Relaxed structures from a DFT study of an O vacancy near the interface of monoclinic HfO2(001) on amorphous SiO2

They can include metastable forms and reference structures, such as a clean host or a free molecule. Learned potentials proposed many of the starting structures, and made any amorphous part.

A periodic cell (Hf100O355Si78, charge +1, net moment 1 μB), relaxed in HSE06:
533
Lattice="11.5873 11.5557 0 -11.3424 11.5557 0 0 0 26.6217" pbc="T T T"
O -0.964 1.832 0.112
O 0.529 4.083 0.055
O 2.881 8.646 0.09
O -3.522 8.84 0.105
O 7.944 8.841 0.108
O -8.012 11.326 0.1
O 3.455 11.327 0.097
O -0.843 13.389 0.107
O 0.652 15.64 0.056
O 3.003 20.204 0.093
O 1.185 6.738 0.218
O 1.307 18.298 0.217
O -5.192 15.708 0.31
O 6.276 15.71 0.316
O -1.83 5.298 0.529
O 0.592 9.309 0.511
O -8.561 13.857 0.511
O 2.907 13.856 0.518
O -1.702 16.856 0.534
O 0.715 20.869 0.513
O -3.885 11.819 0.621
O 7.58 11.82 0.622
Hf -5.773 11.407 0.667
Hf 5.69 11.409 0.672
O -6.006 7.021 0.757
O 5.46 7.02 0.755
Hf 3.551 6.786 0.942
Hf 3.672 18.342 0.941
Hf -1.464 9.017 0.969
Hf -1.341 20.575 0.972
Hf 0.787 2.237 1.223
Hf 0.908 13.793 1.22
Hf -3.589 16.05 1.245
Hf -3.709 4.492 1.252
Hf 9.246 12.35 1.407
Hf -2.217 12.35 1.403
Hf -6.622 14.749 1.386
Hf 4.844 14.752 1.392
Hf 2.406 10.102 1.55
Hf 0.128 5.59 1.583
Hf -9.059 10.101 1.556
Hf 0.254 17.149 1.585
Hf -4.643 7.999 1.673
Hf 6.822 7.999 1.674
O 3.618 4.909 1.767
O -10.138 11.878 1.796
O 1.318 11.874 1.781
O -3.034 14.248 1.815
O 8.434 14.246 1.822
O 3.736 16.466 1.764
O -5.616 9.736 1.887
O 5.852 9.737 1.89
O -0.834 7.357 2.01
O -0.71 18.916 2.013
O -1.337 10.696 2.401
O 10.128 10.696 2.404
O -5.874 13.012 2.367
O 5.592 13.011 2.369
O 0.904 3.781 2.545
O -3.722 6.173 2.466
O 1.031 15.338 2.545
O -3.597 17.728 2.464
O -8.182 8.36 2.573
O 3.281 8.359 2.567
O -0.64 1.748 2.745
O -2.848 8.673 2.719
O 8.616 8.672 2.721
O -0.519 13.307 2.739
O 1.669 6.27 2.831
O -7.613 10.963 2.795
O 3.852 10.965 2.789
O -5.041 15.581 2.826
O 6.426 15.58 2.833
O 1.794 17.834 2.835
O -1.144 5.118 3.231
O -7.822 14.4 3.216
O 3.664 14.414 3.23
O -1.013 16.679 3.234
O 1.246 9.74 3.27
O -3.198 12.118 3.283
O 8.263 12.115 3.286
O 1.367 21.292 3.276
O -5.578 7.585 3.491
O 5.883 7.582 3.487
Hf 2.62 4.62 3.692
Hf -1.972 6.972 3.707
Hf -6.629 9.35 3.745
Hf 4.832 9.351 3.744
Hf -11.128 11.556 3.656
Hf 0.34 11.561 3.65
Hf 7.265 13.849 3.687
Hf -4.196 13.851 3.68
Hf 2.743 16.179 3.695
Hf -1.848 18.528 3.706
Hf -7.372 12.613 4.027
Hf 4.092 12.613 4.029
Hf 1.765 7.935 4.127
Hf -2.792 10.306 4.091
Hf 8.661 10.303 4.095
Hf 1.898 19.494 4.137
Hf -0.61 3.358 4.155
Hf -5.15 5.694 4.174
Hf -0.482 14.914 4.154
Hf -5.03 17.25 4.17
O 2.059 12.35 4.414
O -2.61 3.034 4.517
O 4.32 5.384 4.487
O -4.807 10.035 4.455
O 6.653 10.028 4.463
O -9.401 12.311 4.452
O -2.487 14.601 4.507
O 4.443 16.95 4.487
O -0.241 7.558 4.572
O -0.112 19.125 4.576
O -0.919 10.558 5.047
O -5.482 12.875 5.037
O 5.983 12.874 5.04
O 1.304 3.636 5.104
O -3.25 5.934 5.12
O 10.538 10.557 5.053
O 1.429 15.2 5.105
O -3.13 17.491 5.116
O -7.822 8.259 5.166
O 3.639 8.251 5.159
O -0.306 1.468 5.341
O -0.188 13.028 5.338
O 2.065 6.077 5.419
O -2.512 8.388 5.374
O -7.082 10.722 5.359
O 4.376 10.722 5.351
O -4.74 15.336 5.384
O 6.727 15.337 5.392
O 2.19 17.641 5.423
O -2.389 19.941 5.372
O 1.361 8.973 5.919
O -3.181 11.307 5.919
O 8.275 11.306 5.923
O -7.747 13.631 5.884
O 3.719 13.605 5.905
O 1.492 20.558 5.946
O -0.968 4.386 5.96
O 5.954 6.6 6.048
O -0.845 15.947 5.956
O -5.509 6.6 6.051
Hf 1.602 1.752 6.285
Hf -2.985 4.059 6.345
Hf -0.612 8.623 6.341
Hf -5.17 10.962 6.279
Hf 6.277 10.965 6.293
Hf 1.719 13.297 6.283
Hf -2.86 15.62 6.336
Hf -0.49 20.173 6.334
Hf 3.927 6.361 6.373
Hf 4.054 17.913 6.375
Hf 3.102 9.658 6.743
Hf -1.432 11.977 6.707
Hf 10.015 11.988 6.698
Hf -6.026 14.315 6.707
Hf 5.441 14.308 6.72
Hf 0.77 5.073 6.784
Hf -3.762 7.348 6.786
Hf -8.342 9.667 6.755
Hf 0.897 16.62 6.787
Hf -3.649 18.909 6.786
O 2.134 11.447 7.044
O -4.755 9.126 7.1
O 6.719 9.131 7.111
O -2.367 13.799 7.13
O 9.094 13.793 7.141
O 4.494 16.091 7.149
O 4.37 4.534 7.15
O -0.151 6.859 7.245
O -9.242 11.504 7.154
O -0.022 18.418 7.238
O -0.591 10.281 7.645
O -0.422 21.854 7.642
O 1.647 3.362 7.716
O -5.132 12.61 7.659
O 6.335 12.605 7.665
O 1.774 14.911 7.716
O -2.895 5.658 7.768
O -7.474 7.967 7.766
O 3.996 7.961 7.766
O -2.773 17.22 7.766
O 0.095 1.295 7.94
O -6.677 10.528 7.938
O 4.783 10.52 7.934
O 0.224 12.847 7.949
O 2.448 5.915 8.041
O -2.115 8.195 8.038
O -4.321 15.183 7.987
O 7.15 15.175 8
O 2.575 17.467 8.045
O -1.979 19.762 8.027
O 2.001 9.301 8.508
O -2.522 11.64 8.515
O 8.956 11.621 8.516
O -7.099 13.954 8.523
O 4.403 13.985 8.54
O -0.312 4.704 8.623
O -0.192 16.261 8.614
O 2.185 20.912 8.568
O -4.8 7.03 8.681
O 6.663 7.038 8.677
Hf -10.449 11.088 8.837
Hf -5.792 8.798 8.932
Hf 5.659 8.807 8.938
Hf 1.086 11.116 8.875
Hf -3.411 13.442 8.891
Hf 8.036 13.416 8.906
Hf 3.322 4.21 8.968
Hf 3.45 15.759 8.977
Hf -1.242 6.513 9.071
Hf -1.117 18.061 9.061
Hf -6.57 12.15 9.251
Hf 4.825 12.151 9.289
Hf 0.16 2.902 9.362
Hf -4.363 5.199 9.437
Hf -2.091 9.836 9.356
Hf 9.351 9.817 9.372
Hf 0.286 14.451 9.373
Hf -4.244 16.764 9.429
Hf 2.479 7.557 9.452
Hf 2.613 19.091 9.46
O -4.08 9.54 9.73
O 7.383 9.526 9.746
O 2.828 11.812 9.668
O -1.805 2.395 9.885
O 0.52 7.091 9.936
O -1.703 13.992 9.868
O -6.251 16.446 9.851
O 5.221 16.441 9.871
O 0.645 18.647 9.918
O -0.218 10.136 10.202
O -4.764 12.411 10.24
O -0.101 21.668 10.191
O 2.024 3.169 10.312
O 6.714 12.388 10.259
O 2.142 14.738 10.31
O -2.495 5.355 10.385
O 4.417 7.737 10.383
O -7.034 7.75 10.393
O -2.385 16.92 10.389
O 0.581 0.915 10.49
O -6.338 10.241 10.482
O 5.135 10.225 10.518
O 0.585 12.547 10.548
O -4.015 14.843 10.523
O 7.471 14.832 10.531
O 2.829 5.6 10.63
O 2.963 17.16 10.645
O -1.782 7.91 10.738
O -1.655 19.452 10.733
O -7.076 13.123 11.012
O 2.103 8.828 11.111
O -2.511 10.949 11.142
O 4.443 13.176 11.068
O 2.225 20.303 11.128
O 8.98 10.935 11.153
O -0.202 3.837 11.258
O -0.097 15.425 11.25
O -4.744 6.111 11.52
Hf 2.441 12.765 11.526
O -4.632 17.676 11.508
Hf -2.247 3.61 11.589
Hf 4.706 5.94 11.609
Hf -4.416 10.451 11.6
Hf 7.06 10.45 11.62
Hf -9.043 12.849 11.587
Hf -2.133 15.176 11.582
Hf 4.838 17.455 11.644
Hf 0.108 8.247 11.718
Hf 0.234 19.758 11.719
Hf -0.717 11.531 11.832
Hf 10.783 11.5 11.814
Hf 6.256 13.742 11.801
Hf -5.243 13.76 11.778
Hf -7.608 9.421 11.86
Hf 3.845 9.47 11.901
Hf 1.534 4.626 12.033
Hf 1.669 16.137 12.045
O -8.55 11.088 12.072
O 3.016 11.141 12.348
Hf -3.063 7.035 12.395
O -3.986 8.756 12.383
O 7.528 8.753 12.39
O -6.351 15.427 12.444
Hf -2.943 18.574 12.401
O 5.141 15.407 12.5
O 1.469 6.858 12.576
O 1.572 18.38 12.598
O -0.466 9.832 12.706
O -0.303 21.376 12.695
O -1.739 13.199 12.784
O 9.772 13.174 12.789
O 2.669 14.438 12.847
O 2.526 2.936 12.88
O -4.181 12.223 12.87
O 7.332 12.214 12.88
O -7.459 7.675 12.988
O 4.005 7.7 12.991
O -3.768 14.615 13.026
O 7.759 14.606 13.035
O -2.125 4.951 13.07
O -6.088 10.544 13.056
O 5.452 10.504 13.09
O 0.8 12.205 13.149
O -2.012 16.476 13.093
O -0.983 7.071 13.18
O -10.637 12.223 13.156
O -0.867 18.595 13.18
O 3.294 5.381 13.28
O 3.409 16.921 13.288
O -6.592 13.199 13.549
Si -7.35 14.737 13.547
Si 2.723 6.877 13.597
O 4.91 13.151 13.597
Si 8.388 13.236 13.643
Si -3.126 13.253 13.633
Si 4.121 14.657 13.55
Si 2.841 18.415 13.597
O 0.455 4.782 13.652
O 0.573 16.289 13.657
Si -0.898 5.581 13.942
Si -0.771 17.103 13.946
Si 5.156 11.606 14.242
Si -6.339 11.659 14.207
O 1.594 9.82 14.264
O 1.732 21.407 14.26
O -3.385 6.933 14.37
O -3.281 18.463 14.373
Si -10.662 11.292 14.475
Si 0.82 11.281 14.468
O 10.754 11.007 15.026
O -7.629 11.185 15.003
O 2.306 7.408 15.065
O -0.683 11.016 15.06
O 3.92 11.056 15.077
O 4.011 15.049 15.066
O -7.407 15.102 15.068
O 2.437 18.98 15.058
O -3.168 13.221 15.252
O 8.33 13.223 15.264
O -5.256 11.831 15.374
O 6.262 11.805 15.387
O -1.082 5.363 15.536
Si 1.61 8.8 15.537
O -0.945 16.909 15.543
Si 1.762 20.379 15.529
O -2.503 9.108 15.566
O 8.985 9.07 15.554
O 1.632 11.962 15.713
Si -3.234 7.66 15.784
O -9.902 11.963 15.758
Si -3.115 19.193 15.784
O 0.066 8.642 15.957
Si -1.112 9.77 16.017
O 0.224 20.23 15.973
Si -0.989 21.323 16.008
Si -4.467 12.942 16.232
Si 7.02 12.941 16.233
Si 2.895 11.128 16.306
Si -8.586 11.171 16.291
O -4.694 7.85 16.421
O 6.775 7.855 16.43
O 6.132 14.298 16.427
O -5.329 14.308 16.454
Si 4.735 15.133 16.495
Si -6.713 15.163 16.512
O -8.956 9.621 16.65
O 2.451 9.6 16.677
O 4.799 5.18 16.8
O 4.895 16.711 16.772
O -2.427 6.888 16.986
O -2.318 18.415 16.988
Si -1.211 5.833 17.076
Si -1.089 17.376 17.083
O -1.223 10.32 17.512
O 10.22 10.334 17.494
O -7.928 11.916 17.544
O 3.67 14.521 17.529
O -7.802 14.552 17.522
O 0.164 6.537 17.552
O 3.527 11.88 17.571
O 0.274 18.101 17.564
O -6.891 7.701 17.656
O 4.581 7.726 17.673
O -4.143 12.316 17.68
O 7.334 12.339 17.696
Si -5.383 8.308 17.791
Si 6.094 8.323 17.8
Si 4.208 6.168 17.948
O -5.148 9.893 17.877
O 6.339 9.907 17.878
Si 4.322 17.698 17.928
O 2.629 6.003 18.125
O 2.743 17.545 18.118
O -1.45 4.673 18.222
O -1.32 16.214 18.228
Si 3.202 13.247 18.384
Si -8.257 13.272 18.376
O 1.514 1.732 18.703
Si -4.432 11.077 18.713
Si 7.044 11.092 18.72
O 1.628 13.272 18.706
Si 1.203 6.362 18.768
Si 1.324 17.918 18.77
Si -1.397 10.591 19.079
Si 10.072 10.596 19.067
O -4.81 7.685 19.185
O 6.664 7.701 19.198
O 4.973 5.681 19.281
O 5.098 17.209 19.254
O -2.995 10.696 19.37
O 8.481 10.709 19.38
O -0.598 11.936 19.448
O 10.884 11.935 19.428
O 1.315 7.716 19.619
O 1.452 19.273 19.619
Si -0.752 4.377 19.689
O 0.657 5.176 19.717
O -7.353 13.291 19.693
O 4.099 13.277 19.707
Si -0.624 15.929 19.699
O 0.78 16.736 19.726
Si 0.395 1.474 19.85
O -0.717 9.393 19.933
O -5.511 11.392 19.867
O 5.96 11.394 19.873
Si 0.515 13.022 19.86
O -0.583 20.948 19.909
O -0.444 2.833 19.999
O -0.312 14.388 20.016
Si -5.324 6.424 20.054
Si 6.15 6.443 20.07
O -4.086 5.444 20.323
O -3.958 17.012 20.331
Si 0.727 8.914 20.498
O -9.636 10.122 20.452
O 1.826 10.114 20.458
Si 0.856 20.474 20.49
Si -6.515 12.345 20.687
Si 4.948 12.337 20.696
O -1.67 4.864 20.93
O -1.545 16.419 20.936
O 1.317 12.544 21.206
O -10.15 12.553 21.198
O -6.003 6.821 21.48
O 5.479 6.834 21.502
O -5.501 13.273 21.517
O 5.958 13.266 21.53
Si -3.137 5.009 21.554
Si -9.26 11.235 21.582
Si 2.206 11.225 21.588
O -7.657 11.548 21.551
O 3.81 11.532 21.559
Si -3.011 16.567 21.56
O -6.109 15.757 21.992
O 5.353 15.751 21.992
O 0.675 20.036 22.044
O 0.554 8.47 22.05
O 7.876 15.145 22.15
O -3.588 15.147 22.152
Si -5.089 14.558 22.376
Si 6.375 14.556 22.38
Si 5.04 5.704 22.573
Si 5.156 17.256 22.564
O -3.172 6.186 22.689
O -3.045 17.74 22.701
O -9.743 10.604 23.017
O 1.723 10.595 23.023
O 3.545 5.825 23.106
O 3.664 17.377 23.104
Si 0.752 9.322 23.407
Si 0.875 20.886 23.404
O -5.467 5.843 23.854
O -5.283 14.03 23.904
O 6.187 14.037 23.912
O -5.341 17.389 23.866
Si -4.071 6.606 23.985
O -0.681 9.804 23.955
Si -3.948 18.158 23.996
O -0.559 21.366 23.951
O -4.342 8.169 24.249
O 7.12 8.165 24.257
O -1.199 12.248 24.333
O 10.259 12.251 24.337
O -0.223 2.976 24.422
O 1.705 4.677 24.361
O -0.104 14.536 24.421
O 1.829 16.232 24.365
O -3.177 10.41 24.493
O 8.287 10.406 24.494
Si 3.216 5.169 24.557
O 1.338 8.397 24.596
O -7.811 12.98 24.59
O 3.657 12.987 24.593
Si 3.339 16.727 24.558
O 1.461 19.964 24.596
O -0.758 5.491 24.762
Si -1.65 10.76 24.799
Si 9.813 10.76 24.8
O -0.634 17.05 24.764
Si -6.537 13.983 24.898
Si 4.932 13.989 24.903
O -7.209 15.438 24.931
O 4.259 15.444 24.938
Si 0.332 4.352 25.066
Si 0.454 15.91 25.067
Si -0.368 1.605 25.213
Si -0.244 13.164 25.209
O -3.32 6.028 25.304
Si -4.183 9.412 25.288
Si 7.28 9.412 25.292
O -3.197 17.583 25.317
O 3.447 6.209 25.711
O -5.513 10.198 25.711
O 5.952 10.198 25.716
O -10.211 12.625 25.685
O 1.257 12.635 25.683
O 3.569 17.773 25.708
Si -1.782 6.207 25.777
Si -1.656 17.765 25.782
O -1.319 7.71 26.016
Si -8.575 12.649 25.982
Si 2.893 12.654 25.984
O -1.195 19.269 26.017
Si 1.384 8.215 26.193
Si 1.506 19.776 26.192
O -1.49 10.76 26.418
O 9.975 10.759 26.419
O -6.135 13.382 26.37
O 5.332 13.385 26.375
